Relaxed structures from a DFT study of the aqueous equilibrium [Co(NH3)3(H2O)3]²⁺ ⇌ [Co(NH3)3(OH)]⁺ + 2 H2O + H⁺

They can include metastable forms and fragments. Learned potentials proposed many of the starting structures.

A dissolved species (1 Co, 15 H, 3 N and 3 O atoms, charge +2, quartet), relaxed in B3LYP-D4 in a continuum of water:
22
pbc="F F F"
Co 0.017 0.005 0.017
N 1.719 -0.487 1.193
H 1.868 -1.499 1.248
H 2.582 -0.088 0.818
H 1.636 -0.156 2.158
N -1.327 -1.382 0.907
H -0.935 -2.327 0.932
H -2.217 -1.452 0.408
H -1.551 -1.135 1.875
N 0.522 -1.19 -1.669
H 0.808 -2.133 -1.391
H -0.254 -1.306 -2.325
H 1.302 -0.797 -2.201
O 1.225 1.633 -0.874
O -1.648 0.925 -1.116
O -0.548 1.436 1.613
H 0.761 2.13 -1.567
H 0.073 2.174 1.72
H -1.59 0.859 -2.083
H -2.546 0.63 -0.897
H 1.514 2.305 -0.236
H -1.412 1.856 1.47

A dissolved species (1 Co, 11 H, 3 N and 1 O atoms, charge +2, quartet), relaxed in B3LYP-D4 in a continuum of water:
16
pbc="F F F"
Co 0.006 -0.04 0.072
N 1.928 0.534 -0.31
H 2.378 0.956 0.509
H 1.983 1.226 -1.065
H 2.519 -0.255 -0.594
N -0.833 -0.944 -1.552
H -1.785 -1.275 -1.362
H -0.295 -1.761 -1.86
H -0.897 -0.314 -2.358
N -1.14 1.518 0.727
H -2.098 1.227 0.948
H -1.215 2.266 0.03
H -0.76 1.946 1.577
O 0.142 -1.32 1.661
H -0.686 -1.692 2.009
H 0.753 -2.072 1.57

A dissolved species (1 Co, 13 H, 3 N and 2 O atoms, charge +2, quartet), relaxed in B3LYP-D4 in a continuum of water:
19
pbc="F F F"
Co 0.016 -0.058 -0.182
N -1.805 0.744 -0.751
H -2.507 0.015 -0.913
H -2.203 1.392 -0.066
H -1.721 1.261 -1.632
N 0.045 -1.595 1.2
H -0.704 -2.273 1.029
H -0.06 -1.275 2.167
H 0.923 -2.122 1.157
N 1.744 1.051 -0.445
H 2.562 0.455 -0.608
H 1.666 1.66 -1.265
H 1.971 1.657 0.348
O -0.263 1.347 1.652
O 0.265 -1.184 -1.957
H -0.423 -1.844 -2.145
H -1.069 1.159 2.159
H 0.455 1.269 2.3
H 1.108 -1.658 -2.048

A dissolved species (1 Co, 15 H, 3 N and 3 O atoms, charge +2, quartet), relaxed in B3LYP-D4 in a continuum of water:
22
pbc="F F F"
Co 0.1 0.039 0.052
N -1.713 1.055 -0.46
H -2.138 1.529 0.342
H -1.564 1.775 -1.173
H -2.422 0.421 -0.835
N -0.951 -1.771 0.551
H -1.206 -2.317 -0.275
H -0.389 -2.389 1.142
H -1.82 -1.594 1.062
N 0.512 -0.601 -1.946
H 0.625 0.191 -2.585
H 1.377 -1.145 -2.008
H -0.23 -1.185 -2.339
O 1.295 1.852 -0.124
O -0.096 0.646 2.153
O 2.038 -0.825 0.625
H 0.807 2.677 -0.28
H -1.001 0.809 2.464
H 2.281 -0.666 1.551
H 2.108 -1.787 0.508
H 0.398 1.451 2.376
H 1.991 1.834 -0.8

A dissolved species (1 Co, 15 H, 3 N and 3 O atoms, charge +2, quartet), relaxed in B3LYP-D4 in a continuum of water:
22
pbc="F F F"
Co -0.049 -0.039 0.007
N -1.821 1.132 0.084
H -1.656 2.051 0.504
H -2.23 1.307 -0.838
H -2.548 0.683 0.646
N 0.484 0.155 2.056
H 0.403 1.123 2.38
H 1.449 -0.13 2.241
H -0.112 -0.406 2.67
N 1.235 1.488 -0.734
H 1.228 2.315 -0.13
H 0.961 1.808 -1.666
H 2.212 1.191 -0.802
O -1.287 -1.782 0.562
O -0.581 -0.584 -2.09
O 1.537 -1.55 -0.29
H -0.793 -2.542 0.91
H -1.794 -2.135 -0.187
H 0.183 -0.896 -2.602
H -0.954 0.14 -2.618
H 2.401 -1.224 -0.588
H 1.73 -2.105 0.483

A dissolved species (1 Co, 11 H, 3 N and 1 O atoms, charge +2, quartet), relaxed in B3LYP-D4 in a continuum of water:
16
pbc="F F F"
Co -0.062 -0.022 -0.052
N 1.846 -0.14 -0.764
H 2.011 0.507 -1.542
H 2.075 -1.078 -1.109
H 2.54 0.085 -0.043
N -0.374 -1.373 1.447
H 0.236 -1.206 2.253
H -1.338 -1.345 1.797
H -0.2 -2.337 1.143
N -0.516 1.883 0.529
H 0.081 2.207 1.297
H -0.401 2.558 -0.235
H -1.484 1.97 0.853
O -1.452 -0.471 -1.48
H -1.442 -1.369 -1.852
H -1.52 0.131 -2.242

A dissolved species (1 Co, 13 H, 3 N and 2 O atoms, charge +2, quartet), relaxed in B3LYP-D4 in a continuum of water:
19
pbc="F F F"
Co -0.18 -0.042 0.018
N 0.06 -0.507 2.021
H -0.633 -0.027 2.603
H -0.069 -1.51 2.193
H 0.98 -0.26 2.394
N -0.406 1.944 -0.511
H 0.47 2.473 -0.508
H -1.045 2.427 0.128
H -0.809 2.044 -1.448
N 0.453 -1.377 -1.43
H 0.28 -2.346 -1.146
H 1.452 -1.304 -1.641
H -0.048 -1.244 -2.314
O 2.065 0.552 0.192
O -2.202 -0.658 -0.048
H -2.648 -0.594 -0.909
H 2.451 0.851 -0.647
H 2.631 -0.186 0.47
H -2.803 -0.234 0.586

A dissolved species (1 Co, 15 H, 3 N and 3 O atoms, charge +2, quartet), relaxed in B3LYP-D4 in a continuum of water:
22
pbc="F F F"
Co -0.001 -0.068 -0.039
N -1.755 1.131 0.054
H -1.569 2.047 0.473
H -2.169 1.314 -0.864
H -2.486 0.697 0.624
N 0.517 0.1 2.017
H -0.11 -0.422 2.635
H 0.49 1.073 2.336
H 1.464 -0.24 2.206
N 1.311 1.445 -0.756
H 1.272 2.289 -0.178
H 1.077 1.736 -1.709
H 2.292 1.154 -0.772
O -1.202 -1.873 0.428
O -0.503 -0.626 -2.123
O 1.623 -1.557 -0.332
H -2.004 -1.954 -0.113
H -1.508 -1.96 1.345
H 0.274 -0.729 -2.695
H -1.086 -0.014 -2.599
H 2.525 -1.223 -0.201
H 1.55 -2.32 0.264

A dissolved species (1 Co, 15 H, 3 N and 3 O atoms, charge +2, doublet), relaxed in B3LYP-D4 in a continuum of water:
22
pbc="F F F"
Co -0.117 0.021 0.026
N 0.233 -1.762 0.839
H 0.489 -2.466 0.141
H -0.589 -2.127 1.329
H 0.993 -1.744 1.524
N -0.487 1.798 -0.785
H 0.079 2.547 -0.376
H -1.466 2.066 -0.653
H -0.311 1.82 -1.794
N 1.777 0.099 -0.579
H 2.431 -0.008 0.202
H 2.03 0.973 -1.046
H 1.992 -0.652 -1.241
O 0.304 1.007 2.08
O -2.063 -0.04 0.636
O -0.877 -1.038 -1.893
H 1.081 0.637 2.527
H -2.161 -0.099 1.6
H -0.976 -0.452 -2.66
H 0.476 1.96 2.044
H -0.283 -1.741 -2.201
H -2.556 -0.797 0.28

A dissolved species (1 Co, 13 H, 3 N and 2 O atoms, charge +2, doublet), relaxed in B3LYP-D4 in a continuum of water:
19
pbc="F F F"
Co -0.203 0.256 0.049
N -1.388 -0.974 1.063
H -0.864 -1.698 1.564
H -1.933 -0.473 1.773
H -2.067 -1.471 0.479
N 0.971 0.413 1.627
H 1.946 0.605 1.38
H 0.984 -0.431 2.207
H 0.673 1.179 2.242
N 0.879 1.641 -0.879
H 0.74 2.571 -0.469
H 0.67 1.735 -1.877
H 1.883 1.446 -0.817
O 0.987 -1.388 -0.876
O -1.553 0.323 -1.431
H 0.669 -1.613 -1.765
H -1.238 0.566 -2.317
H 0.946 -2.223 -0.384
H -2.105 -0.464 -1.569

A dissolved species (1 Co, 15 H, 3 N and 3 O atoms, charge +2, doublet), relaxed in B3LYP-D4 in a continuum of water:
22
pbc="F F F"
Co -0.111 0.006 0.031
N 0.217 -1.772 0.861
H 0.403 -2.498 0.163
H -0.587 -2.093 1.407
H 1.018 -1.771 1.499
N -0.456 1.787 -0.786
H -1.407 2.106 -0.586
H -0.358 1.78 -1.806
H 0.177 2.514 -0.44
N 1.768 0.087 -0.616
H 2.317 0.762 -0.075
H 1.826 0.385 -1.594
H 2.27 -0.803 -0.558
O 0.35 0.992 2.078
O -2.051 -0.018 0.66
O -0.896 -1.083 -1.859
H 1.164 0.655 2.485
H -2.143 -0.078 1.625
H -1.19 -0.496 -2.574
H 0.475 1.953 2.048
H -0.227 -1.651 -2.271
H -2.561 -0.765 0.306

A dissolved species (1 Co, 13 H, 3 N and 2 O atoms, charge +2, doublet), relaxed in B3LYP-D4 in a continuum of water:
19
pbc="F F F"
Co 0.246 -0.016 0.238
N -0.369 1.755 0.886
H -0.809 2.319 0.152
H 0.403 2.318 1.257
H -1.057 1.672 1.639
N 1.052 0.822 -1.352
H 0.588 1.691 -1.633
H 2.036 1.061 -1.193
H 1.034 0.21 -2.173
N 1.007 -1.771 -0.287
H 0.571 -2.534 0.237
H 0.893 -1.992 -1.281
H 2.013 -1.825 -0.094
O -0.367 -0.888 1.949
O -1.731 -0.516 -0.654
H -2.262 0.252 -0.92
H -0.263 -0.365 2.762
H -1.308 -1.129 1.919
H -1.675 -1.064 -1.453

A dissolved species (1 Co, 11 H, 3 N and 1 O atoms, charge +2, doublet), relaxed in B3LYP-D4 in a continuum of water:
16
pbc="F F F"
Co -0.127 -0.063 -0.053
N 0.154 -1.401 1.376
H -0.516 -2.177 1.373
H 0.098 -0.98 2.31
H 1.086 -1.825 1.31
N 1.259 1.046 0.772
H 1.45 1.927 0.285
H 1.013 1.296 1.736
H 2.154 0.546 0.825
N -0.386 1.291 -1.466
H -0.635 2.203 -1.066
H -1.119 1.067 -2.145
H 0.473 1.443 -2.006
O -1.571 -1.159 -0.838
H -1.713 -1.112 -1.799
H -1.619 -2.104 -0.614

A dissolved species (1 Co, 15 H, 3 N and 3 O atoms, charge +2, doublet), relaxed in B3LYP-D4 in a continuum of water:
22
pbc="F F F"
Co 0.014 0.015 0.119
N 1.808 -0.759 0.489
H 2.013 -0.75 1.491
H 1.893 -1.732 0.18
H 2.565 -0.244 0.03
N -1.789 0.783 -0.228
H -2.277 1.024 0.639
H -2.403 0.138 -0.735
H -1.75 1.641 -0.786
N 0.209 -0.371 -1.822
H -0.036 0.437 -2.402
H -0.406 -1.135 -2.116
H 1.156 -0.643 -2.099
O -0.163 0.403 2.114
O 0.937 2.136 -0.031
O -0.995 -2.014 0.619
H -0.924 -0.035 2.53
H -1.641 -2.296 -0.047
H 1.889 2.144 -0.217
H 0.548 2.671 -0.741
H -0.383 -2.763 0.694
H -0.268 1.348 2.317

A dissolved species (1 Co, 13 H, 3 N and 2 O atoms, charge +2, doublet), relaxed in B3LYP-D4 in a continuum of water:
19
pbc="F F F"
Co -0.194 0.17 0.224
N -0.658 1.734 -0.902
H -0.716 2.6 -0.356
H 0.015 1.912 -1.653
H -1.572 1.609 -1.347
N 0.187 -1.302 1.497
H 1.088 -1.759 1.327
H 0.21 -0.976 2.469
H -0.523 -2.039 1.455
N 1.648 0.842 0.424
H 2.332 0.092 0.561
H 1.736 1.464 1.234
H 1.969 1.378 -0.387
O 0.156 -1.13 -1.547
O -2.138 -0.356 0.159
H -2.294 -1.105 -0.442
H 0.792 -1.847 -1.392
H 0.498 -0.664 -2.327
H -2.538 -0.62 1.005

A dissolved species (1 Co, 15 H, 3 N and 3 O atoms, charge +2, doublet), relaxed in B3LYP-D4 in a continuum of water:
22
pbc="F F F"
Co 0.04 -0.054 -0.092
N -1.374 -1.375 0.371
H -1.392 -2.164 -0.28
H -1.25 -1.774 1.306
H -2.313 -0.967 0.356
N -0.548 1.134 1.391
H -1.491 0.931 1.735
H -0.549 2.122 1.123
H 0.077 1.054 2.199
N 1.466 1.25 -0.562
H 2.092 1.459 0.221
H 1.091 2.149 -0.881
H 2.054 0.894 -1.321
O 1.549 -1.255 1.204
O 0.686 -1.229 -1.627
O -1.412 0.863 -1.647
H -1.039 1.596 -2.162
H 2.334 -0.757 1.479
H -0.008 -1.447 -2.271
H -2.215 1.232 -1.247
H 1.165 -1.579 2.034
H 1.038 -2.083 -1.329

A dissolved species (1 Co, 15 H, 3 N and 3 O atoms, charge +2, doublet), relaxed in B3LYP-D4 in a continuum of water:
22
pbc="F F F"
Co -0.006 -0.055 -0.029
N -1.504 -1.275 0.443
H -2.424 -0.831 0.368
H -1.522 -2.091 -0.173
H -1.431 -1.632 1.4
N -0.558 1.172 1.435
H -0.102 2.088 1.407
H -0.341 0.771 2.353
H -1.566 1.354 1.429
N 1.505 1.149 -0.506
H 1.186 2.069 -0.823
H 2.079 0.766 -1.263
H 2.14 1.319 0.28
O 1.367 -1.279 1.388
O 0.508 -1.353 -1.518
O -1.292 0.994 -1.648
H -1.292 1.96 -1.562
H 1.357 -2.229 1.192
H 1.433 -1.646 -1.488
H -2.231 0.75 -1.64
H 2.306 -1.036 1.357
H 0.389 -0.968 -2.402

A dissolved species with 12 outer waters (1 Co, 39 H, 3 N and 15 O atoms, charge +2, quartet), relaxed in B3LYP-D4 in a continuum of water:
58
pbc="F F F"
Co -0.767 -0.129 -0.64
N -2.361 1.316 -0.754
H -3.098 1.131 -0.07
H -2.012 2.259 -0.558
H -2.815 1.35 -1.669
N -2.17 -1.714 -0.199
H -2.855 -1.835 -0.948
H -1.72 -2.622 -0.069
H -2.694 -1.507 0.657
N -0.763 -0.656 -2.733
H -1.673 -0.545 -3.184
H -0.094 -0.095 -3.268
H -0.491 -1.634 -2.86
O 0.713 1.429 -0.898
O -0.671 0.261 1.535
O 0.932 -1.487 -0.483
H 0.344 2.326 -0.706
H -1.577 0.141 1.936
H 1.24 -1.598 0.444
H 0.746 -2.39 -0.852
H -0.34 1.141 1.826
H 1.1 1.458 -1.811
O 1.54 -1.17 2.149
H 1.599 -1.749 2.923
H 0.647 -0.747 2.168
O 2.668 1.163 1.048
H 2.431 0.331 1.511
H 2.022 1.214 0.302
O 0.608 2.613 2.276
H 1.48 2.237 2.014
H 0.695 2.891 3.2
O -0.442 3.729 0.006
H -0.06 4.587 -0.231
H -0.09 3.523 0.903
O 1.808 1.173 -3.36
H 2.43 1.852 -3.66
H 2.368 0.423 -3.029
O 4.845 0.237 -0.401
H 4.134 0.644 0.153
H 5.343 0.986 -0.762
O -4.747 1.949 1.725
H -5.276 1.819 0.923
H -4.208 2.733 1.534
O 2.754 -3.359 -3.349
H 3.497 -3.957 -3.18
H 3.012 -2.497 -2.939
O 3.045 -0.913 -2.153
H 2.308 -1.069 -1.513
H 3.777 -0.548 -1.6
O -3.395 -0.634 5.159
H -3.426 -1.577 5.385
H -2.635 -0.292 5.655
O -3.14 -0.217 2.416
H -3.732 0.535 2.185
H -3.242 -0.354 3.385
O 0.512 -3.785 -1.817
H 1.323 -3.746 -2.384
H 0.574 -4.625 -1.339

A dissolved species (1 Co, 10 H, 3 N and 1 O atoms, charge +1, quartet), relaxed in B3LYP-D4 in a continuum of water:
15
pbc="F F F"
Co 0.351 -0.06 -0.225
N -0.177 -1.861 0.669
H -0.373 -2.591 -0.023
H -1.015 -1.783 1.253
H 0.566 -2.225 1.274
N 0.571 1.335 1.292
H -0.27 1.416 1.872
H 0.766 2.274 0.93
H 1.34 1.101 1.926
N -1.276 0.542 -1.361
H -2.137 0.594 -0.809
H -1.466 -0.099 -2.137
H -1.14 1.469 -1.775
O 1.946 -0.437 -1.208
H 2.315 0.325 -1.677

A dissolved species (1 Co, 10 H, 3 N and 1 O atoms, charge +1, quartet), relaxed in B3LYP-D4 in a continuum of water:
15
pbc="F F F"
Co -0.238 0.18 0.295
N 1.111 -1.21 1.036
H 1.652 -1.664 0.294
H 1.792 -0.785 1.673
H 0.649 -1.959 1.56
N -1.481 -0.833 -1.03
H -0.962 -1.303 -1.777
H -2.148 -0.206 -1.49
H -2.034 -1.555 -0.561
N 0.853 1.546 -0.817
H 1.52 2.069 -0.242
H 0.256 2.241 -1.276
H 1.399 1.096 -1.558
O -1.409 0.942 1.598
H -0.959 1.442 2.294

A dissolved species (1 Co, 12 H, 3 N and 2 O atoms, charge +1, doublet), relaxed in B3LYP-D4 in a continuum of water:
18
pbc="F F F"
Co -0.355 -0.099 -0.228
N -1.214 1.647 0.21
H -1.482 2.182 -0.622
H -0.626 2.268 0.773
H -2.072 1.483 0.742
N 1.247 0.866 -0.959
H 1.409 1.772 -0.512
H 2.117 0.337 -0.849
H 1.157 1.057 -1.962
N 0.424 -1.852 -0.781
H 0.081 -2.621 -0.199
H 1.446 -1.884 -0.724
H 0.183 -2.096 -1.747
O 0.708 -0.234 1.817
O -2.021 -0.918 0.231
H -1.988 -1.881 0.157
H 0.879 0.638 2.206
H 0.107 -0.664 2.446

A dissolved species (1 Co, 10 H, 3 N and 1 O atoms, charge +1, doublet), relaxed in B3LYP-D4 in a continuum of water:
15
pbc="F F F"
Co -0.128 0.318 -0.041
N -1.314 0.336 1.539
H -2.046 -0.381 1.497
H -0.812 0.185 2.42
H -1.785 1.241 1.615
N 1.001 0.249 -1.662
H 0.78 -0.562 -2.249
H 0.911 1.072 -2.264
H 1.997 0.17 -1.429
N 0.466 -1.526 0.43
H 1.411 -1.758 0.11
H 0.438 -1.729 1.433
H -0.161 -2.206 -0.016
O -0.572 2.102 -0.292
H -0.185 2.489 -1.091

A dissolved species (1 Co, 12 H, 3 N and 2 O atoms, charge +1, doublet), relaxed in B3LYP-D4 in a continuum of water:
18
pbc="F F F"
Co -0.025 0.167 0.319
N 1.882 -0.234 -0.101
H 2.308 0.435 -0.748
H 2.013 -1.159 -0.52
H 2.462 -0.222 0.744
N -0.286 -1.722 0.888
H 0.073 -2.392 0.2
H 0.198 -1.93 1.767
H -1.269 -1.964 1.036
N 0.265 2.085 -0.114
H 0.686 2.24 -1.035
H 0.87 2.561 0.562
H -0.63 2.581 -0.107
O -1.852 0.635 0.719
O -1.185 -0.114 -1.78
H -1.371 -1.044 -1.984
H -2.315 -0.051 1.218
H -1.825 0.126 -1.066

A dissolved species (1 Co, 12 H, 3 N and 2 O atoms, charge +1, doublet), relaxed in B3LYP-D4 in a continuum of water:
18
pbc="F F F"
Co -0.182 -0.032 -0.307
N 1.753 -0.377 -0.637
H 2.337 0.424 -0.376
H 1.939 -0.551 -1.63
H 2.132 -1.182 -0.132
N -0.421 -1.884 0.378
H -0.432 -2.574 -0.379
H 0.329 -2.171 1.014
H -1.297 -2.007 0.893
N 0.016 1.774 -1.117
H 0.185 1.74 -2.127
H 0.78 2.325 -0.716
H -0.845 2.311 -0.982
O -0.265 0.979 1.892
O -2.043 0.395 -0.042
H -1.173 0.895 1.51
H -2.582 -0.383 0.156
H -0.229 0.32 2.602

A dissolved species (1 Co, 12 H, 3 N and 2 O atoms, charge +1, doublet), relaxed in B3LYP-D4 in a continuum of water:
18
pbc="F F F"
Co 0.278 -0.118 0.183
N -0.782 -1.708 0.735
H -0.622 -1.968 1.713
H -1.794 -1.592 0.63
H -0.513 -2.517 0.169
N -0.875 1.036 1.328
H -0.799 2.038 1.132
H -0.647 0.922 2.322
H -1.869 0.802 1.238
N 1.425 1.443 -0.267
H 0.878 2.262 -0.55
H 2.074 1.253 -1.036
H 1.998 1.744 0.527
O 1.345 -1.317 -0.883
O -0.751 -0.055 -2.011
H 0.012 -0.683 -2.002
H 2.184 -0.925 -1.164
H -1.54 -0.616 -2.064

A dissolved species (1 Co, 12 H, 3 N and 2 O atoms, charge +1, doublet), relaxed in B3LYP-D4 in a continuum of water:
18
pbc="F F F"
Co -0.31 -0.134 -0.173
N 0.381 -1.587 -1.347
H -0.174 -2.447 -1.289
H 1.348 -1.856 -1.143
H 0.353 -1.285 -2.324
N -1.144 1.249 0.997
H -1.34 2.121 0.499
H -0.559 1.503 1.799
H -2.038 0.933 1.386
N 0.277 -1.145 1.448
H 0.611 -0.533 2.198
H -0.487 -1.696 1.851
H 1.037 -1.806 1.263
O -0.923 0.73 -1.775
O 1.63 1.12 -0.557
H -1.482 1.497 -1.588
H 1.091 1.466 -1.294
H 1.73 1.87 0.049

A dissolved species with 12 outer waters (1 Co, 34 H, 3 N and 13 O atoms, charge +1, quartet), relaxed in B3LYP-D4 in a continuum of water:
51
pbc="F F F"
Co -0.671 0.398 -0.43
N -1.81 -1.304 -0.689
H -1.607 -1.808 -1.555
H -2.813 -1.084 -0.679
H -1.65 -1.954 0.091
N -1.696 1.598 0.882
H -2.496 2.052 0.431
H -1.101 2.349 1.259
H -2.077 1.048 1.662
N -0.426 1.402 -2.208
H -1.3 1.648 -2.678
H 0.128 0.828 -2.861
H 0.091 2.274 -2.045
O 1.074 -0.237 0.161
H 1.796 0.399 -0.011
O 4.227 -2.171 -1.884
H 4.472 -2.856 -2.524
H 3.26 -2.307 -1.714
O 1.541 -2.225 -1.463
H 1.046 -3.002 -1.163
H 1.352 -1.487 -0.792
O 1.074 -1.421 2.483
H 1.831 -2.024 2.504
H 1.136 -0.941 1.594
O 3.121 1.612 -0.656
H 3.472 1.194 -1.483
H 3.897 1.8 -0.106
O -3.069 -0.529 2.529
H -3.533 -0.663 3.385
H -2.465 -1.302 2.42
O 0.287 3.781 1.56
H 0.658 3.797 0.645
H -0.097 4.661 1.688
O -4.552 -0.25 0.244
H -5.326 -0.829 0.294
H -4.083 -0.374 1.107
O -1.317 -2.604 2.035
H -0.413 -2.25 2.251
H -1.417 -3.408 2.564
O 1.318 3.613 -1
H 2.043 2.944 -0.907
H 1.745 4.409 -1.351
O 3.893 0.318 -2.92
H 4.143 -0.59 -2.605
H 4.637 0.632 -3.455
O 1.318 -0.574 -3.732
H 2.201 -0.171 -3.606
H 1.278 -1.242 -3.013
O -4.451 -0.814 4.937
H -4.776 -1.714 5.096
H -3.892 -0.62 5.706

A dissolved species with 12 outer waters (1 Co, 36 H, 3 N and 14 O atoms, charge +1, quartet), relaxed in B3LYP-D4 in a continuum of water:
54
pbc="F F F"
Co -0.58 -0.099 0.135
N 0.24 -1.97 -0.049
H 0.333 -2.231 -1.04
H -0.374 -2.665 0.394
H 1.162 -2.064 0.381
N -0.745 0.434 2.119
H -1.565 1.02 2.298
H 0.069 0.959 2.457
H -0.826 -0.399 2.716
N -2.486 -0.259 -0.641
H -3.097 -0.863 -0.086
H -2.456 -0.642 -1.593
H -2.94 0.66 -0.716
O 0.424 1.253 -0.856
H -0.035 1.476 -1.693
O 3.03 -0.104 1.672
H 2.982 0.017 0.696
H 2.613 0.704 2.052
O -3.133 2.649 -1.232
H -2.743 3.084 -0.431
H -3.864 3.22 -1.51
O 2.787 -1.2 -3.303
H 3.535 -1.815 -3.262
H 2.861 -0.644 -2.483
O 2.071 -2.402 2.704
H 2.714 -2.672 3.376
H 2.422 -1.548 2.331
O -1.221 1.843 -3.114
H -1.445 0.906 -3.314
H -1.929 2.151 -2.505
O -1.892 -3.523 1.517
H -1.433 -3.13 2.298
H -1.839 -4.481 1.653
O 0.67 3.37 0.588
H 1.146 4.055 0.096
H 0.597 2.561 -0.034
O 1.784 2.131 2.72
H 2.288 2.72 3.3
H 1.456 2.696 1.973
O -1.995 3.767 0.987
H -2.213 3.255 1.78
H -1.014 3.667 0.878
O 0.381 -2.423 -3.039
H 1.276 -2.018 -3.188
H 0.409 -3.289 -3.473
O -0.513 -2.227 3.503
H 0.452 -2.303 3.283
H -0.593 -2.483 4.433
O -1.788 -0.856 -3.552
H -0.992 -1.436 -3.437
H -2.157 -1.092 -4.416
O 2.841 0.366 -1.078
H 1.898 0.754 -1.045
H 3.426 1.119 -1.25
